Relaxed structures: P63/mmc Zr(0001) on Pnma SrCaSi(001)

9 cells of Zr(0001) on 2 of SrCaSi(001), with [11-20] along [1-10]; the film is strained by +1.2% and −4.1% in the plane and +0.8% along its normal. The learned potential PET-MAD placed the film on the substrate, for up to three pairs of terminations. DFT then relaxed up to 6 Å on each side of the interface, with the rest of the substrate held and the rest of the film rigid, and the same atoms of each slab alone.

The interface (Ca20Si20Sr20Zr45), relaxed in r2SCAN+rVV10:
105
Lattice="4.911 8.0662 0 -4.911 8.0662 0 0 0 48" pbc="T T F"
Sr -1.227 3.732 7.09
Sr -1.227 11.798 7.09
Ca -3.69 7.08 7.917
Ca 1.221 7.08 7.917
Si -3.684 10.04 7.903
Si 1.227 10.04 7.903
Ca -1.228 9.198 9.367
Ca 3.683 9.198 9.367
Si -1.233 6.144 9.521
Si 3.678 6.144 9.521
Sr 1.227 3.935 10.3
Sr 1.227 12.001 10.3
Sr -3.681 7.945 11.582
Sr 1.23 7.945 11.582
Si -1.228 2.153 12.255
Si -1.228 10.219 12.255
Ca -1.228 5.225 12.546
Ca -1.228 13.291 12.546
Ca 1.228 2.841 13.895
Ca 1.228 10.907 13.895
Si 1.228 5.913 14.187
Si 1.228 13.979 14.187
Sr -1.228 8.239 14.854
Sr 3.683 8.239 14.854
Sr -1.228 4.206 16.14
Sr -1.228 12.272 16.14
Si -3.683 9.946 16.808
Si 1.228 9.946 16.808
Ca -3.683 6.874 17.099
Ca 1.228 6.874 17.099
Ca -1.228 9.258 18.448
Ca 3.683 9.258 18.448
Si -1.228 6.186 18.739
Si 3.683 6.186 18.739
Sr 1.228 3.86 19.407
Sr 1.228 11.926 19.407
Sr -3.683 7.893 20.693
Sr 1.228 7.893 20.693
Si -1.228 2.153 21.36
Si -1.228 10.219 21.36
Ca -1.228 5.225 21.652
Ca -1.228 13.291 21.652
Ca 1.228 2.841 23
Ca 1.228 10.907 23
Si 1.228 5.913 23.292
Si 1.228 13.979 23.292
Sr -1.135 8.252 23.962
Sr 3.589 8.253 23.962
Sr -1.14 4.261 25.155
Sr -1.317 12.327 25.155
Si 1.227 9.782 25.72
Si -3.684 9.967 25.816
Ca -3.684 7.013 26.242
Ca 1.227 7.1 26.837
Ca -1.32 9.238 27.705
Ca 3.772 9.238 27.706
Sr 1.226 11.893 27.875
Sr 1.226 3.985 28.22
Si -1.446 6.108 28.156
Si -1.013 14.174 28.156
Zr -3.686 7.093 30.19
Zr -0.395 7.181 30.503
Zr 2.846 7.181 30.503
Zr -1.906 4.432 30.627
Zr -0.555 12.498 30.627
Zr 1.226 9.899 30.765
Zr -0.345 1.787 30.877
Zr -2.114 9.852 30.877
Zr 1.225 4.503 31.224
Zr -2.134 7.871 33.107
Zr 1.225 7.921 33.142
Zr 4.585 7.872 33.108
Zr 1.225 13.312 33.078
Zr -0.428 10.645 33.245
Zr 2.88 10.644 33.244
Zr -0.522 5.319 33.331
Zr 2.974 5.319 33.331
Zr 1.226 2.515 33.442
Zr -0.411 1.811 35.856
Zr -2.048 4.5 35.856
Zr 1.226 4.5 35.856
Zr -3.685 7.189 35.856
Zr -0.411 7.189 35.856
Zr 2.863 7.189 35.856
Zr -2.048 9.877 35.856
Zr 1.226 9.877 35.856
Zr -0.411 12.566 35.856
Zr 1.216 2.628 38.475
Zr -0.421 5.317 38.475
Zr 2.853 5.317 38.475
Zr -2.058 8.006 38.475
Zr 1.216 8.006 38.475
Zr 4.49 8.006 38.475
Zr -0.421 10.694 38.475
Zr 2.853 10.694 38.475
Zr 1.216 13.383 38.475
Zr -0.425 1.861 40.917
Zr -2.062 4.55 40.917
Zr 1.212 4.55 40.917
Zr -3.699 7.238 40.917
Zr -0.425 7.238 40.917
Zr 2.849 7.238 40.917
Zr -2.062 9.927 40.917
Zr 1.212 9.927 40.917
Zr -0.425 12.616 40.917

The strained slab of P63/mmc Zr(0001) alone (Zr45), relaxed in r2SCAN+rVV10:
45
Lattice="4.911 8.0662 0 -4.911 8.0662 0 0 0 24" pbc="T T F"
Zr -0.408 1.722 6.931
Zr -2.049 4.419 6.928
Zr 1.22 4.413 6.932
Zr -3.691 7.103 6.932
Zr -0.406 7.099 6.931
Zr 2.864 7.108 6.928
Zr -2.048 9.797 6.928
Zr 1.219 9.791 6.932
Zr -0.408 12.476 6.93
Zr 2.86 5.205 9.347
Zr -2.051 7.894 9.347
Zr 2.859 10.583 9.348
Zr 1.223 2.515 9.351
Zr -0.417 5.204 9.352
Zr 1.223 7.892 9.351
Zr 4.495 7.893 9.352
Zr -0.417 10.582 9.352
Zr 1.222 13.27 9.35
Zr -0.41 1.776 12.004
Zr -2.047 4.465 12.004
Zr 1.227 4.465 12.004
Zr -3.684 7.154 12.004
Zr -0.41 7.154 12.004
Zr 2.864 7.154 12.004
Zr -2.047 9.842 12.004
Zr 1.227 9.842 12.004
Zr -0.41 12.531 12.004
Zr 1.217 2.593 14.624
Zr -0.42 5.282 14.624
Zr 2.854 5.282 14.624
Zr -2.057 7.971 14.624
Zr 1.217 7.97 14.624
Zr 4.491 7.97 14.624
Zr -0.42 10.659 14.624
Zr 2.854 10.659 14.624
Zr 1.217 13.348 14.624
Zr -0.424 1.826 17.066
Zr -2.061 4.514 17.066
Zr 1.213 4.514 17.066
Zr -3.698 7.203 17.066
Zr -0.424 7.203 17.066
Zr 2.85 7.203 17.066
Zr -2.061 9.892 17.066
Zr 1.213 9.892 17.066
Zr -0.424 12.581 17.066
